Relaxed structures from a DFT study of an adatom of Ge on free-standing monolayer 2H-WSe2

They can include metastable forms and reference structures, such as a clean host or a free molecule. Learned potentials proposed many of the starting structures, and made any amorphous part.

A slab (GeSe72W36, charge -1, net moment 1 μB), relaxed in rev-vdW-DF2:
109
Lattice="19.8263 0 0 -9.9132 17.1701 0 0 0 19" pbc="T T F"
Se 0.008 1.917 6.63
Se 16.514 1.917 6.63
Se 6.599 13.356 6.63
Se 9.923 13.356 6.63
Se -8.25 16.213 6.617
Se 4.945 16.213 6.617
Se 3.303 1.905 6.657
Se 6.609 1.91 6.656
Se 9.912 1.91 6.656
Se 13.219 1.905 6.657
Se -1.652 4.766 6.663
Se 1.652 4.774 6.652
Se 4.956 4.771 6.654
Se 8.261 4.77 6.657
Se 11.566 4.771 6.654
Se 14.87 4.774 6.652
Se -3.303 7.637 6.657
Se -0.001 7.637 6.657
Se 3.302 7.634 6.659
Se 6.606 7.633 6.653
Se 9.916 7.633 6.653
Se 13.219 7.634 6.659
Se -4.955 10.497 6.659
Se -1.652 10.496 6.664
Se 1.65 10.497 6.659
Se 4.953 10.494 6.651
Se 8.261 10.503 6.66
Se 11.569 10.494 6.651
Se -6.614 13.36 6.664
Se -3.306 13.357 6.662
Se 0.002 13.357 6.662
Se 3.309 13.36 6.664
Se -4.958 16.218 6.659
Se -1.652 16.218 6.665
Se 1.653 16.218 6.659
Se 8.261 16.219 6.665
W 0.052 0.012 8.306
W 6.605 0.007 8.34
W 9.917 0.007 8.34
W 16.469 0.012 8.306
W 18.174 2.835 8.325
W 1.645 2.865 8.33
W 4.959 2.865 8.336
W 8.261 2.863 8.338
W 11.563 2.865 8.336
W 14.876 2.865 8.33
W -3.309 5.73 8.336
W 0.005 5.73 8.336
W 3.304 5.722 8.336
W 6.607 5.727 8.336
W 9.915 5.727 8.336
W 13.217 5.722 8.336
W -4.953 8.59 8.34
W -1.652 8.586 8.342
W 1.649 8.59 8.34
W 4.958 8.59 8.336
W 8.261 8.583 8.332
W 11.564 8.59 8.336
W 3.306 11.443 8.338
W 13.215 11.443 8.339
W -3.307 11.45 8.343
W 0.002 11.45 8.343
W 6.594 11.464 8.328
W 9.927 11.464 8.328
W -4.957 14.314 8.341
W -1.652 14.307 8.343
W 1.652 14.314 8.341
W 4.977 14.335 8.332
W 8.261 14.27 8.315
W 11.545 14.335 8.332
W -6.626 17.158 8.334
W 3.321 17.158 8.334
Se 0.004 1.894 10.015
Se 3.297 1.907 10.012
Se 6.607 1.913 10.02
Se 9.915 1.913 10.02
Se 13.224 1.907 10.012
Se 16.518 1.894 10.015
Se -1.652 4.754 10.003
Se 1.651 4.767 10.017
Se 4.956 4.77 10.018
Se 8.261 4.772 10.017
Se 11.565 4.77 10.018
Se 14.871 4.767 10.017
Se -3.304 7.632 10.023
Se 0 7.632 10.023
Se 3.306 7.633 10.017
Se 6.609 7.635 10.016
Se 9.913 7.635 10.016
Se 13.216 7.633 10.017
Se -4.959 10.496 10.024
Se -1.652 10.494 10.023
Se 1.655 10.496 10.024
Se 4.96 10.497 10.02
Se 8.261 10.506 10.001
Se 11.562 10.497 10.02
Se -6.624 13.365 10.012
Se -3.309 13.358 10.024
Se 0.004 13.358 10.024
Se 3.319 13.365 10.012
Se 6.617 13.368 10.027
Se 9.904 13.368 10.027
Se -8.283 16.22 10.04
Se -4.966 16.221 10.02
Se -1.652 16.221 10.018
Se 1.662 16.221 10.02
Se 4.978 16.22 10.04
Se 8.261 16.207 9.987
Ge 8.263 15.907 12.383
